Relaxed structures: amorphous SiO2/HfO2 with an oxide layer of 50% Ag and 50% Ta

Each slab has the added oxide between SiO2 below and HfO2 above. Learned potentials melted, quenched and relaxed it. DFT then relaxed only its middle, for up to 12 steps.

A slab (Ag4Hf24O108Si24Ta4), relaxed in r2SCAN:
164
Lattice="10.5 0 0 0 10.5 0 0 0 29" pbc="T T F"
O 0.985 2.749 5.128
O 1.237 5.369 5.255
O 4.037 5.784 5.326
O 2.121 0.061 5.502
O 10.129 0.573 5.503
O 2.299 7.861 5.48
O 9.185 4.072 5.711
Si 1.067 1.28 5.838
Si 0.334 4.105 5.825
O 6.572 4.59 5.814
Si 2.515 6.272 5.803
O 8.583 8.67 5.808
O 7.373 2.01 5.89
O 6.233 7.219 5.874
Si 5.492 5.781 6.14
Si 7.741 3.559 6.342
O 6.373 9.893 6.347
Si 1.964 9.177 6.377
Si 9.562 9.841 6.416
Si 7.108 8.425 6.506
Si 7.122 0.737 6.905
O 0.416 9.106 6.927
O 8.574 0.166 7.433
O 1.441 1.63 7.406
O 0.587 4.054 7.426
O 2.531 6.176 7.421
O 5.068 5.57 7.7
O 2.905 9.26 7.703
O 7.752 3.458 7.997
O 3.155 3.699 7.971
Si 1.657 3.068 8.143
O 7.347 8.009 8.066
O 6.284 1.317 8.162
Si 3.575 5.255 8.255
Si 7.075 2.446 9.11
Si 2.667 9.436 9.247
O 3.149 0.441 9.588
O 1.406 2.834 9.689
Si 7.621 7.976 9.663
O 9.037 8.79 9.741
O 3.593 5.626 9.834
O 1.186 9.142 9.785
O 3.764 8.433 9.86
O 8.118 1.688 10.11
O 6.258 3.362 10.178
O 7.679 6.562 10.334
O 6.44 8.964 10.363
Si 10.294 9.227 10.602
Ag 8.909 4.871 10.655
Si 4.942 8.734 10.919
O 10.069 0.245 11.09
Si 3.495 0.851 11.098
O 4.256 2.234 11.144
Si 1.231 2.659 11.278
Si 9.105 1.489 11.383
O 10.102 2.789 11.419
Si 4.025 6.004 11.365
Si 5.401 3.269 11.573
O 2.027 1.27 11.734
O 4.971 7.302 11.685
O 4.378 10.1 11.724
O 1.913 3.936 11.941
O 4.845 4.729 11.944
O 10.437 8.318 11.916
O 2.672 6.315 12.219
O 0.022 5.732 12.458
Si 1.582 5.262 12.779
O 8.484 1.369 12.864
O 6.063 2.651 12.921
Si 9.985 7.219 12.986
O 8.444 7.379 13.432
O 0.872 2.431 13.852
Ag 1.774 0.487 13.977
Hf 7.06 1.559 14.204
O 0.529 7.385 14.226
O 6.626 10.167 14.323
O 1.806 4.989 14.375
Hf 6.814 8.184 14.366
O 4.902 7.725 14.461
O 2.896 9.463 14.84
Ta 1.135 3.166 15.47
Si 3.779 8.295 15.467
Ag 4.269 0.654 15.645
Ta 0.932 6.394 15.796
O 0.028 4.774 16.007
O 2.788 7.062 16.03
O 6.786 2.196 16.117
O 2.855 2.567 16.082
O 7.066 7.74 16.166
Ag 0.518 10.079 16.209
O 10.359 2.003 16.262
O 10.245 7.682 16.517
O 4.331 8.747 16.963
O 4.964 1.052 17.909
O 5.039 3.526 17.912
O 1.364 6.224 17.916
O 8.349 1.033 18.032
O 1.38 3.507 17.963
O 8.367 3.491 17.957
O 1.52 0.974 18.06
Ta 6.711 2.401 18.062
O 8.561 6.307 18.133
O 4.993 6.44 18.09
Hf 6.848 7.484 18.107
O 8.572 8.763 18.141
Hf 3.179 2.403 18.152
Hf 3.157 7.527 18.2
O 1.373 8.689 18.153
Hf 10.122 2.321 18.269
Ta 10.145 7.682 18.482
O 6.469 9.103 19.316
Hf 1.432 4.903 19.501
Hf 8.407 4.886 19.539
Hf 4.979 4.963 19.482
O 3.371 9.086 19.537
Hf 1.512 10.196 19.55
Hf 8.385 10.24 19.515
Hf 4.928 10.374 19.526
O 3.214 3.848 19.634
O 6.679 3.77 19.67
O 10.165 3.836 19.75
O 10.17 1.082 19.936
O 6.666 1.16 19.901
O 3.126 6.354 19.93
O 10.203 9.089 19.872
O 3.217 1.143 19.965
O 6.741 6.312 19.966
O 10.288 6.397 19.98
O 1.441 5.225 21.632
O 4.95 5.23 21.628
O 8.447 5.229 21.634
O 1.443 10.473 21.63
O 4.952 10.476 21.628
O 8.453 10.476 21.623
O 1.446 2.497 21.83
O 4.948 2.501 21.82
O 8.447 2.503 21.822
O 1.456 7.75 21.827
O 4.955 7.753 21.818
O 8.458 7.751 21.826
Hf 3.198 1.385 22.115
Hf 6.7 1.385 22.109
Hf 10.194 1.383 22.113
Hf 3.204 6.636 22.113
Hf 6.704 6.636 22.114
Hf 10.204 6.633 22.12
Hf 1.446 3.968 23.215
Hf 4.949 3.97 23.209
Hf 8.447 3.969 23.215
Hf 1.456 9.219 23.215
Hf 4.957 9.218 23.21
Hf 8.457 9.221 23.211
O 3.201 0.009 23.583
O 6.709 0.009 23.579
O 10.199 0.007 23.584
O 3.2 2.82 23.64
O 6.696 2.819 23.638
O 10.193 2.816 23.642
O 3.197 5.26 23.581
O 6.695 5.261 23.587
O 10.199 5.258 23.592
O 3.211 8.068 23.642
O 6.704 8.069 23.64
O 10.209 8.066 23.647

A slab (Ag4Hf24O108Si24Ta4), relaxed in r2SCAN:
164
Lattice="10.5 0 0 0 10.5 0 0 0 29" pbc="T T F"
O 3.092 10.142 5.245
O 5.09 1.649 5.262
O 2.459 2.173 5.278
O 7.808 2.2 5.527
O 2.63 7.328 5.551
Si 3.602 1.123 5.747
O 10.441 2.784 5.842
O 6.095 4.151 5.788
O 2.141 4.635 5.935
O 9.418 0.23 6.005
Si 6.279 2.517 5.979
O 0.182 6.115 5.997
Si 3.26 8.761 6.095
Si 1.507 3.139 6.174
Si 9.194 1.832 6.303
Si 1.749 6.162 6.327
O 4.846 8.746 6.318
O 8.343 5.433 6.434
O 9.32 8.074 6.562
O 6.265 6.781 6.734
Si 6.777 5.261 6.779
Si 9.443 6.507 6.933
O 7.219 9.412 6.857
Si 8.832 9.543 6.958
Si 6.088 8.315 7.224
O 3.617 1.126 7.378
O 6.202 2.205 7.578
O 2.619 8.9 7.573
O 1.699 2.822 7.769
O 8.988 1.961 7.928
O 1.749 6.509 7.935
O 6.53 4.688 8.279
Si 3.077 2.262 8.405
O 4.138 3.494 8.505
O 9.324 9.931 8.457
O 9.465 6.393 8.565
Si 2.61 7.685 8.647
Si 5.746 3.326 8.656
O 5.972 8.357 8.857
O 3.969 6.852 8.961
Si 9.482 0.936 9.099
O 0.461 1.036 9.735
Si 4.612 8.064 9.802
O 2.892 1.802 9.921
O 3.062 8.739 9.889
O 6.131 2.494 10.048
Si 9.355 6.669 10.18
O 8.551 1.383 10.33
O 8.598 8.117 10.555
O 6.749 10.148 10.717
Si 1.634 1.34 10.803
Si 7.015 1.305 10.804
O 8.663 5.382 10.838
O 0.362 6.921 10.822
O 4.857 7.725 11.328
O 2.177 0.091 11.641
Si 7.751 9.064 11.556
O 1.196 2.466 11.925
Ag 9.517 3.961 12.278
O 6.89 1.716 12.361
Si 0.618 7.303 12.396
O 6.974 7.899 12.51
Ag 7.392 5.639 12.631
O 0.519 8.918 12.65
O 8.267 10.024 12.749
Si 5.375 8.108 12.786
Ag 5.742 3.467 12.894
O 1.992 6.719 12.987
Si 1.688 9.975 13.048
O 9.791 6.716 13.237
O 5.317 9.678 13.19
Si 1.231 2.368 13.583
O 2.806 9.136 13.834
Ta 6.716 0.235 13.858
O 4.694 7.165 13.902
O 1.348 0.787 13.957
O 10.306 2.884 14.139
O 2.451 3.311 14.139
O 5.637 1.553 14.628
Ta 2.796 7.449 14.732
O 5.014 4.202 14.753
Ag 6.23 6.242 15.123
Ta 9.718 6.753 15.147
Si 3.476 3.995 15.222
O 1.013 7.382 15.283
O 7.189 9.963 15.434
O 7.949 2.773 15.638
O 10.431 5.026 15.604
O 9.17 8.446 15.725
O 2.98 5.483 15.789
O 8.091 6 15.998
Ta 9.7 3.301 16.118
Hf 6.062 2.598 16.284
O 3.229 8.316 16.349
O 3.687 2.896 16.419
O 0.091 1.998 17.078
Hf 7.968 9.097 17.154
O 6.28 1.023 17.453
O 6.246 4.208 17.619
O 6.447 7.645 17.628
O 8.996 4.172 17.703
O 1.191 4.149 17.787
O 1.131 7.502 17.843
Hf 2.347 5.825 17.914
O 1.943 0.5 17.996
Hf 2.489 2.498 18.091
Hf 7.765 5.79 18.091
O 8.886 7.525 18.132
Hf 2.537 9.068 18.138
O 9.165 10.164 18.283
O 3.526 4.448 18.736
O 3.566 7.21 18.811
O 4.279 9.621 18.972
O 4.197 2.083 19.075
Hf 0.032 0.748 19.156
Hf 5.656 0.665 19.303
Hf 5.387 7.825 19.318
Hf 5.309 3.918 19.396
Hf 10.287 3.972 19.383
Hf 10.408 7.405 19.42
O 9.38 2.258 19.616
O 9.138 5.681 19.674
O 6.319 5.86 19.709
O 1.398 2.445 19.806
O 1.236 5.841 19.787
O 1.086 9.257 19.762
O 6.67 9.39 19.818
O 6.568 2.397 19.913
O 0.124 0.614 21.474
O 5.374 0.609 21.486
O 0.12 4.109 21.474
O 5.37 4.103 21.488
O 0.122 7.611 21.476
O 5.371 7.599 21.487
O 2.654 0.608 21.67
O 7.902 0.606 21.679
O 2.649 4.112 21.672
O 7.896 4.104 21.688
O 2.651 7.611 21.672
O 7.9 7.606 21.683
Hf 1.536 2.36 21.953
Hf 6.785 2.354 21.974
Hf 1.535 5.861 21.956
Hf 6.785 5.855 21.974
Hf 1.536 9.361 21.956
Hf 6.788 9.356 21.97
Hf 4.12 0.607 23.067
Hf 9.377 0.607 23.065
Hf 4.118 4.108 23.068
Hf 9.377 4.105 23.066
Hf 4.118 7.607 23.068
Hf 9.375 7.607 23.066
O 0.172 2.36 23.431
O 5.415 2.354 23.447
O 0.171 5.858 23.432
O 5.416 5.852 23.447
O 0.17 9.362 23.431
O 5.415 9.356 23.437
O 2.973 2.359 23.483
O 8.23 2.354 23.499
O 2.973 5.861 23.487
O 8.231 5.858 23.496
O 2.972 9.359 23.49
O 8.229 9.358 23.496

A slab (Ag4Hf24O108Si24Ta4), relaxed in r2SCAN:
164
Lattice="10.5 0 0 0 10.5 0 0 0 29" pbc="T T F"
O 4.387 8.602 5.114
O 2.157 7.042 5.254
O 7.006 9.18 5.279
O 1.742 9.541 5.332
O 4.971 0.527 5.525
O 9.665 8.575 5.542
Si 2.89 8.423 5.69
Si 5.517 9.542 5.831
O 10.315 5.756 5.934
O 5.868 2.868 5.969
O 2.182 4.626 5.994
O 7.888 6.806 6.038
O 10.125 0.453 6.062
O 8.047 4.34 6.139
Si 8.16 8.385 6.113
Si 1.388 6 6.232
Si 0.329 9.527 6.152
O 3.144 2.26 6.277
Si 4.702 1.822 6.436
O 0.4 2.81 6.453
Si 8.85 5.644 6.603
Si 1.938 3.24 6.757
Si 7.188 3.207 6.861
Si 9.874 1.693 7.034
O 8.286 2.009 7.016
O 3.113 8.473 7.307
O 5.635 9.435 7.444
O 8.072 8.752 7.707
O 0.643 9.047 7.69
O 1.496 6.551 7.763
O 4.987 1.571 8.028
O 8.966 5.626 8.226
Si 1.843 8.073 8.231
O 1.97 3.516 8.342
O 6.578 3.609 8.33
O 10.328 1.296 8.519
Si 6.776 9.222 8.571
Si 5.519 2.67 9.115
O 7.323 10.457 9.472
O 6.029 8.208 9.618
O 4.202 3.378 9.681
Si 2.615 3.119 9.752
Si 9.172 5.72 9.819
O 2.151 8.145 9.795
Si 0.419 1.267 10.012
O 2.028 1.622 10.055
O 0.271 5.817 10.093
O 6.237 2.087 10.428
O 8.458 6.975 10.537
O 8.632 4.394 10.601
O 0.105 10.311 10.618
Si 6.679 0.602 10.819
O 10.2 2.375 10.914
O 2.194 4.143 10.898
Si 5.548 8.583 11.133
O 5.386 10.203 11.212
Si 1.161 5.279 11.334
Si 2.501 7.93 11.367
O 4.114 7.963 11.545
Si 9.493 3.573 11.715
O 2.006 6.498 11.948
O 7.663 0.664 12.088
Si 8.263 7.512 12.079
O 6.755 8.152 12.115
Si 0.168 9.668 12.105
O 1.668 9.018 12.229
O 9.475 8.588 12.316
O 0.13 4.567 12.358
O 8.646 3.034 12.939
O 0.042 0.325 13.207
O 8.323 6.392 13.219
Ag 6.691 4.829 13.252
Ta 7.504 1.571 13.779
O 6.088 2.744 13.807
Ag 4.138 2.015 14.376
O 6.601 0.084 14.664
O 1.928 2.459 14.675
Hf 0.278 1.311 14.874
O 8.848 1.597 15.141
Ag 8.359 5.659 15.245
O 3.51 8.079 15.593
O 1.294 10.349 15.629
O 1.706 4.982 15.734
Ag 9.553 8.31 15.965
O 4.301 0.018 16.293
Ta 2.138 3.297 16.415
O 4.521 5.533 16.355
Hf 2.718 6.474 16.48
Ta 2.708 9.506 16.464
O 1.132 7.867 16.627
Ta 6.305 10.451 16.559
O 7.168 4.614 16.721
O 3.837 2.66 16.844
O 7.744 9.157 16.843
O 0.576 2.319 16.881
O 6.748 1.623 17.067
Si 5.845 5.368 17.24
O 6.118 6.717 18.125
O 2.304 9.339 18.298
O 5.826 9.598 18.318
O 2.175 3.77 18.448
O 2.322 6.459 18.398
Hf 7.525 3.039 18.528
O 5.516 4.337 18.525
O 9.243 4.348 18.544
O 9.299 7.434 18.582
Hf 0.755 7.811 18.791
Hf 7.408 8.196 18.763
O 8.91 1.767 18.891
Hf 4.185 2.705 18.882
Hf 0.137 2.706 18.965
O 3.802 0.872 19.322
O 6.024 1.95 19.55
O 1.189 1.343 19.789
Hf 2.329 5.226 20.107
Hf 5.595 10.497 20.129
Hf 9.205 5.524 20.151
Hf 5.78 5.571 20.243
O 0.583 6.373 20.197
Hf 2.269 10.294 20.171
O 7.474 6.67 20.282
O 7.464 4.081 20.446
O 3.998 6.313 20.354
O 0.732 9.004 20.399
O 7.251 9.294 20.428
O 3.863 3.754 20.566
O 0.425 3.927 20.58
O 4.045 9.287 20.668
O 2.23 5.111 22.237
O 5.732 5.107 22.236
O 9.229 5.11 22.236
O 2.236 10.356 22.232
O 5.731 10.359 22.235
O 9.238 10.361 22.232
O 2.233 2.582 22.423
O 5.728 2.582 22.427
O 9.23 2.585 22.43
O 2.231 7.831 22.433
O 5.735 7.829 22.424
O 9.227 7.833 22.43
Hf 0.481 3.7 22.716
Hf 3.979 3.702 22.718
Hf 7.479 3.7 22.718
Hf 0.48 8.947 22.715
Hf 3.983 8.947 22.717
Hf 7.48 8.949 22.715
Hf 2.233 1.112 23.814
Hf 5.729 1.114 23.818
Hf 9.232 1.112 23.816
Hf 2.228 6.361 23.823
Hf 5.731 6.363 23.82
Hf 9.226 6.362 23.821
O 0.484 2.258 24.239
O 3.978 2.263 24.246
O 7.478 2.262 24.245
O 0.478 5.066 24.192
O 3.977 5.069 24.193
O 7.478 5.069 24.191
O 0.474 7.508 24.245
O 3.983 7.511 24.244
O 0.485 10.316 24.187
O 3.984 10.319 24.189
O 7.484 10.322 24.183
O 7.476 7.514 24.251

A slab (Ag4Hf24O108Si24Ta4), relaxed in r2SCAN:
164
Lattice="10.5 0 0 0 10.5 0 0 0 29" pbc="T T F"
O 1.002 2.716 5.211
O 2.278 7.878 5.233
O 2.104 0.169 5.274
O 9.487 4.816 5.329
O 1.642 5.239 5.34
O 3.65 2.209 5.477
O 10.461 9.365 5.536
Si 2.14 1.703 5.826
Si 0.465 4.179 5.754
Si 1.547 9.244 5.815
O 4.192 6.049 5.919
Si 2.596 6.413 5.938
O 9.032 7.354 5.919
O 7.857 9.764 5.882
O 6.905 5.936 5.977
O 5.622 3.816 6.076
O 6.033 1.217 6.248
Si 8.516 5.862 6.19
Si 9.152 8.893 6.348
Si 4.952 2.414 6.424
Si 5.515 5.344 6.591
Si 6.982 0.121 6.95
O 0.287 3.91 7.344
O 1.738 9.137 7.419
O 2.01 1.713 7.462
O 2.138 6.531 7.493
O 8.753 5.523 7.754
O 6.092 9.52 7.78
O 8.085 0.843 7.934
O 4.447 2.524 7.975
O 9.304 9.105 7.983
O 5.449 5.414 8.227
O 3.814 0.083 8.342
Si 2.284 7.912 8.315
Si 9.769 4.477 8.444
Si 3.244 1.565 8.504
O 3.886 8.082 8.564
Si 4.805 9.402 8.751
Si 8.961 10.339 8.968
O 8.93 3.406 9.349
O 0.243 5.336 9.427
O 1.388 7.983 9.609
O 10.313 0.358 9.752
Si 5.301 5.013 9.79
O 2.731 2.086 9.903
O 6.476 3.975 10.156
O 3.854 4.42 10.23
O 5.132 9.646 10.322
O 8.086 9.719 10.263
Si 7.808 3.15 10.517
O 7.398 1.581 10.605
O 5.516 6.359 10.684
Si 2.859 3.346 10.928
Si 0.525 5.311 11.026
Ag 8.648 7.613 11.113
Si 1.593 7.995 11.196
O 1.393 3.953 11.265
Si 0.198 0.105 11.36
Si 7.864 0.33 11.524
O 3.063 8.499 11.546
O 9.584 5.627 11.661
O 1.472 6.479 11.655
O 0.418 9.004 11.698
Si 4.417 9.327 11.739
O 1.534 0.815 11.874
O 8.321 3.429 12.019
O 9.36 0.554 12.148
O 3.427 2.635 12.261
Si 5.64 6.594 12.293
O 5.483 8.277 12.452
O 4.003 0.097 12.652
O 7.169 6.247 12.731
O 6.907 10.375 12.705
Si 2.806 1.24 12.831
O 4.551 5.883 13.183
Ta 8.478 4.861 13.277
O 10.084 5.004 14.229
O 2.276 1.474 14.306
Ta 6.579 9.126 14.255
O 8.126 8.246 14.438
O 7.604 4.029 14.619
O 5.281 7.904 14.967
O 2.232 5.536 15.091
Hf 4.139 6.059 15.174
Ag 9.886 9.057 15.28
O 6.294 10.159 15.738
O 5.067 4.597 15.946
Ta 0.63 5.113 15.941
Ag 7.718 2.412 16.022
Ta 2.249 1.142 16.232
O 3.351 10.181 16.151
O 0.623 10.471 16.178
Ag 7.816 5.895 16.273
O 10.047 6.664 16.324
O 0.376 3.295 16.372
O 3.62 2.347 16.776
O 4.035 7.129 16.945
Hf 4.841 9.049 16.904
Hf 5.161 3.346 17.533
O 6.531 1.895 17.762
O 1.408 5.427 17.781
O 6.362 8.02 17.912
O 1.393 1.454 17.993
O 6.582 4.994 18.024
O 1.258 8.373 18.014
O 9.439 4.827 18.157
Hf 0.194 10.205 18.191
O 9.265 1.175 18.413
Hf 10.304 6.884 18.392
O 9.188 8.783 18.396
Hf 10.424 2.963 18.461
Hf 5.11 6.38 18.553
O 4.051 4.516 18.722
O 4.023 9.338 18.689
Hf 7.517 1.61 19.538
Hf 7.555 8.374 19.538
Hf 7.891 4.853 19.622
Hf 2.337 5.101 19.606
Hf 2.486 8.537 19.61
O 8.812 6.704 19.746
O 3.588 6.78 19.776
O 8.909 3.12 19.872
O 1.147 3.495 19.937
O 6.37 3.253 20.026
O 1.071 6.727 20.049
O 1.091 10.033 20.009
O 6.832 10.225 19.96
O 6.354 6.689 20.102
O 2.342 1.486 21.715
O 7.589 1.482 21.703
O 2.345 4.984 21.722
O 7.592 4.989 21.706
O 2.342 8.479 21.715
O 7.59 8.481 21.71
O 5.062 1.475 21.903
O 10.317 1.485 21.905
O 5.067 4.978 21.912
O 10.318 4.981 21.909
O 5.066 8.475 21.91
O 10.317 8.483 21.903
Hf 0.935 3.233 22.204
Hf 6.178 3.227 22.187
Hf 0.936 6.732 22.2
Hf 6.184 6.728 22.197
Hf 0.933 10.232 22.195
Hf 6.179 10.227 22.192
Hf 3.598 1.474 23.3
Hf 8.845 1.481 23.289
Hf 3.601 4.975 23.305
Hf 8.845 4.981 23.292
Hf 3.598 8.473 23.3
Hf 8.848 8.482 23.292
O 2.306 3.226 23.678
O 4.749 3.221 23.722
O 7.553 3.234 23.655
O 9.993 3.23 23.724
O 2.306 6.734 23.677
O 4.749 6.723 23.727
O 7.555 6.733 23.671
O 9.995 6.734 23.718
O 2.306 10.231 23.666
O 4.749 10.224 23.725
O 7.554 10.237 23.661
O 9.995 10.232 23.718

A slab (Ag4Hf24O108Si24Ta4), relaxed in r2SCAN:
164
Lattice="10.5 0 0 0 10.5 0 0 0 29" pbc="T T F"
O 3.56 4.599 5.101
O 1.228 3.155 5.304
O 5.62 2.829 5.428
O 6.222 5.467 5.355
O 1.014 5.761 5.454
O 0.452 0.403 5.699
Si 5.069 4.354 5.748
O 6.392 0.08 5.812
Si 2.032 4.522 5.753
O 8.871 6.285 5.769
O 6.923 8.059 5.877
O 0.21 8.219 5.959
Si 7.275 6.494 6.11
Si 0.953 1.858 6.265
Si 10.4 6.647 6.255
Si 6.131 1.59 6.38
Si 10.399 9.663 6.631
Si 7.186 9.444 6.691
O 8.786 9.761 6.802
O 2.431 1.623 6.875
O 7.603 1.926 6.939
O 10.278 2.245 7.319
O 4.848 4.446 7.355
O 2.263 4.556 7.365
O 5.017 1.381 7.533
O 8.531 4.134 7.695
O 7.056 6.276 7.702
Si 8.781 2.547 7.826
O 0.083 6.417 7.866
Si 3.51 1.493 8.067
O 0.661 9.747 8.077
O 6.623 9.384 8.226
Si 3.548 4.322 8.324
Si 7.683 5.137 8.633
O 3.064 0.186 8.876
O 3.448 2.837 8.971
Si 1.558 10.273 9.32
O 8.623 2.097 9.36
Si 10.329 6.035 9.405
O 6.572 4.419 9.54
O 3.624 5.368 9.531
O 8.765 5.738 9.647
O 0.653 4.73 9.95
Si 6.568 9.352 9.85
O 0.813 1.055 9.998
O 0.11 7.238 10.438
O 7.436 8.081 10.404
O 5.073 9.061 10.43
O 7.066 0.29 10.455
O 1.803 9.179 10.468
Si 8.005 1.576 10.762
Si 3.805 5.303 11.142
Si 6.552 4.291 11.162
Si 0.369 1.341 11.539
O 7.255 2.851 11.49
Si 0.947 4.43 11.534
O 4.995 4.299 11.592
O 4.012 6.831 11.575
O 9.259 1.098 11.689
O 7.164 5.658 11.803
Si 7.388 7.282 11.844
Si 4.654 8.298 11.811
O 0.613 2.902 11.911
O 2.502 4.699 11.862
Si 10.376 7.132 12.05
Si 1.89 9.331 12.084
O 0.137 5.547 12.422
O 1.232 0.291 12.451
O 8.864 7.514 12.47
O 3.468 9.195 12.495
O 6.077 7.966 12.6
O 0.978 8.129 12.707
O 6.53 0.162 14.186
Ag 2.001 5.777 14.574
O 9.252 9.471 14.581
Ag 4.839 1.235 14.706
O 3.186 7.66 14.931
Ta 8.055 0.225 15.144
O 3.227 2.294 15.248
O 7.875 7.129 15.201
O 8.711 1.989 15.255
O 0.506 4.238 15.437
Ag 5.482 7.156 15.381
Ag 5.59 3.784 15.573
O 0.385 7.381 15.739
Ta 9.152 8.005 16.055
Ta 9.518 3.457 16.248
O 7.799 4.418 16.224
O 3.664 4.862 16.311
Ta 2.247 8.398 16.329
Hf 2.166 3.288 16.458
O 0.851 9.76 16.603
O 3.563 9.73 16.657
O 7.895 9.735 16.786
O 0.332 2.196 16.969
O 8.812 7.043 17.788
O 2.561 7.243 17.839
O 2.48 1.758 18.036
O 5.833 6.654 18.023
O 5.817 1.442 18.088
O 9.357 4.072 18.069
O 5.686 4.16 18.086
Hf 0.662 0.421 18.237
Hf 7.476 5.173 18.151
Hf 4.019 0.336 18.3
O 2.205 4.353 18.251
Hf 3.985 5.371 18.252
O 9.155 1.05 18.444
Hf 7.331 0.133 18.683
O 5.434 9.503 18.883
O 0.127 9.043 19.128
O 2.484 9.822 19.17
Hf 5.719 2.823 19.702
Hf 9.387 2.78 19.749
O 7.55 3.84 19.738
Hf 9.306 7.684 19.683
Hf 5.926 7.77 19.684
Hf 2.06 7.968 19.716
O 7.725 8.996 19.739
Hf 2.207 2.995 19.799
O 4.037 4.056 19.941
O 3.968 6.924 20.031
O 0.634 1.359 20.116
O 7.544 6.47 20.105
O 4.078 1.428 20.151
O 7.366 1.367 20.249
O 0.462 3.844 20.172
O 0.538 6.72 20.209
O 2.265 2.547 21.839
O 5.768 2.551 21.836
O 9.259 2.554 21.84
O 2.281 7.796 21.832
O 5.774 7.8 21.832
O 9.267 7.801 21.839
O 2.27 0.021 22.028
O 5.774 0.024 22.027
O 9.272 0.023 22.031
O 2.273 5.269 22.032
O 5.773 5.272 22.035
O 9.273 5.275 22.042
Hf 0.521 1.137 22.321
Hf 4.021 1.138 22.317
Hf 7.521 1.143 22.319
Hf 0.525 6.385 22.322
Hf 4.025 6.387 22.319
Hf 7.522 6.391 22.324
Hf 2.271 3.801 23.424
Hf 5.77 3.801 23.424
Hf 9.269 3.802 23.429
Hf 2.275 9.049 23.417
Hf 5.774 9.053 23.417
Hf 9.273 9.054 23.422
O 0.515 2.505 23.795
O 4.02 2.507 23.791
O 7.514 2.509 23.797
O 4.019 4.951 23.85
O 0.53 7.755 23.789
O 4.029 7.758 23.79
O 7.519 7.76 23.796
O 0.523 10.196 23.848
O 4.022 10.2 23.842
O 7.524 10.203 23.845
O 0.525 4.947 23.854
O 7.52 4.952 23.854

A slab (Ag4Hf24O108Si24Ta4), relaxed in r2SCAN:
164
Lattice="10.5 0 0 0 10.5 0 0 0 29" pbc="T T F"
O 8.038 7.598 5.197
O 9.515 9.741 5.22
O 1.297 8.131 5.283
O 1.598 0.231 5.447
O 1.614 5.299 5.4
O 8.597 4.931 5.583
O 2.584 2.646 5.697
O 6.602 9.758 5.676
Si 8.099 9.102 5.827
Si 0.568 9.525 5.78
Si 1.216 6.733 6.123
O 4.185 0.449 6.158
O 0.085 3.268 6.195
Si 1.607 3.85 6.205
Si 8.619 6.443 6.161
Si 2.69 1.112 6.279
O 10.165 6.702 6.563
Si 9.147 3.828 6.658
O 7.977 2.748 6.824
Si 5.559 10.349 6.816
O 8.351 9.051 7.439
O 0.426 9.484 7.406
O 7.773 6.522 7.534
O 2.138 6.81 7.458
O 6.371 1.012 7.563
O 2.039 4.202 7.723
O 2.243 1.185 7.849
O 9.152 0.88 8.024
Si 7.746 1.691 8.02
O 5.19 9.317 8.048
O 9.245 4.48 8.166
Si 9.56 9.828 8.194
Si 2.451 5.575 8.471
Si 8.066 5.465 8.714
O 4.051 5.562 8.716
O 6.657 4.666 8.793
Si 2.427 1.083 9.43
O 7.55 2.05 9.608
Si 5.282 4.989 9.6
O 9.685 9.198 9.666
Si 4.94 9.643 9.651
O 3.756 0.242 9.777
O 1.567 5.714 9.789
O 1.11 0.331 9.937
O 8.539 6.223 10.106
O 6.313 10.295 10.148
O 2.377 2.493 10.216
O 1.611 8.298 10.345
O 4.891 3.638 10.377
Si 0.542 9.483 10.524
O 5.553 6.139 10.691
Si 7.065 1.046 10.807
O 4.621 8.478 10.754
Si 1.614 6.806 10.961
O 8.281 0.348 11.598
Si 9.008 6.687 11.603
Si 4.594 7.081 11.598
O 3.018 6.638 11.739
O 6.107 1.838 11.836
Si 2.14 2.707 11.816
O 0.196 6.625 11.778
Si 5.112 3.112 11.898
O 0.065 9.592 12.045
O 1.326 4.098 12.09
O 8.466 8.142 12.153
O 1.28 1.556 12.498
O 3.641 2.741 12.482
Si 9.003 9.692 12.461
O 8.716 5.479 12.646
O 5.793 4.24 12.818
O 5.159 6.816 13.11
Ta 10.347 4.55 13.227
O 9.762 2.913 13.748
Si 5.37 5.379 13.918
O 9.081 10.358 13.957
Ta 0.555 1.198 14.311
O 1.442 10.14 14.433
O 3.905 4.808 14.47
O 0.585 5.282 14.705
O 1.828 2.494 15.021
Ag 0.234 7.315 15.052
O 6.335 5.397 15.184
Ta 3.366 3.394 15.591
Ag 7.641 3.472 15.582
Ag 8.044 6.696 15.704
O 7.201 8.935 15.734
O 4.584 2.079 15.831
Ag 2.86 9.911 15.88
Ta 8.398 10.252 15.877
O 10.133 1.329 15.984
O 9.972 8.9 16.111
O 7.237 1.268 16.224
O 3.537 4.13 17.292
Hf 5.519 1.419 17.641
O 4.066 10.173 17.572
O 9.117 3.475 17.731
O 9.206 6.742 17.761
O 3.984 6.927 17.797
O 9.096 10.399 17.787
O 1.139 3.369 17.859
O 6.213 3.424 17.87
O 1.183 6.85 17.867
O 6.479 6.857 17.9
O 1.175 10.399 17.927
Hf 10.413 1.672 18.032
O 6.48 10.187 18.021
Hf 10.45 8.585 18.066
Hf 10.388 5.105 18.238
Hf 5.196 5.239 18.181
Hf 5.222 8.549 18.25
O 3.796 1.778 18.926
Hf 2.586 3.39 19.299
Hf 7.783 3.356 19.318
Hf 2.596 6.91 19.328
Hf 2.65 10.442 19.278
Hf 7.896 6.854 19.376
Hf 7.881 10.385 19.437
O 9.038 8.598 19.537
O 9.048 1.661 19.55
O 3.801 5.086 19.613
O 3.793 8.685 19.642
O 6.522 1.605 19.702
O 9.028 5.09 19.698
O 1.339 1.652 19.794
O 1.251 5.125 19.79
O 6.503 5.124 19.801
O 1.298 8.625 19.771
O 6.515 8.542 19.869
O 2.418 3.368 21.471
O 7.67 3.368 21.475
O 2.42 6.868 21.468
O 7.672 6.867 21.473
O 2.42 10.369 21.469
O 7.671 10.368 21.473
O 5.14 3.366 21.665
O 10.39 3.369 21.666
O 5.144 6.867 21.664
O 10.391 6.869 21.665
O 5.142 10.368 21.666
O 10.392 10.368 21.661
Hf 1.006 1.619 21.952
Hf 6.258 1.618 21.958
Hf 1.006 5.12 21.952
Hf 6.257 5.116 21.956
Hf 1.007 8.618 21.95
Hf 6.258 8.618 21.955
Hf 3.669 3.366 23.056
Hf 8.92 3.367 23.059
Hf 3.671 6.867 23.052
Hf 8.921 6.868 23.058
Hf 3.67 10.366 23.055
Hf 8.923 10.367 23.056
O 2.375 1.62 23.427
O 7.627 1.62 23.433
O 2.374 5.122 23.426
O 7.625 5.119 23.431
O 2.376 8.621 23.425
O 7.626 8.62 23.43
O 4.817 1.617 23.482
O 10.068 1.616 23.479
O 4.815 5.116 23.478
O 10.068 5.118 23.48
O 4.817 8.616 23.478
O 10.069 8.618 23.478
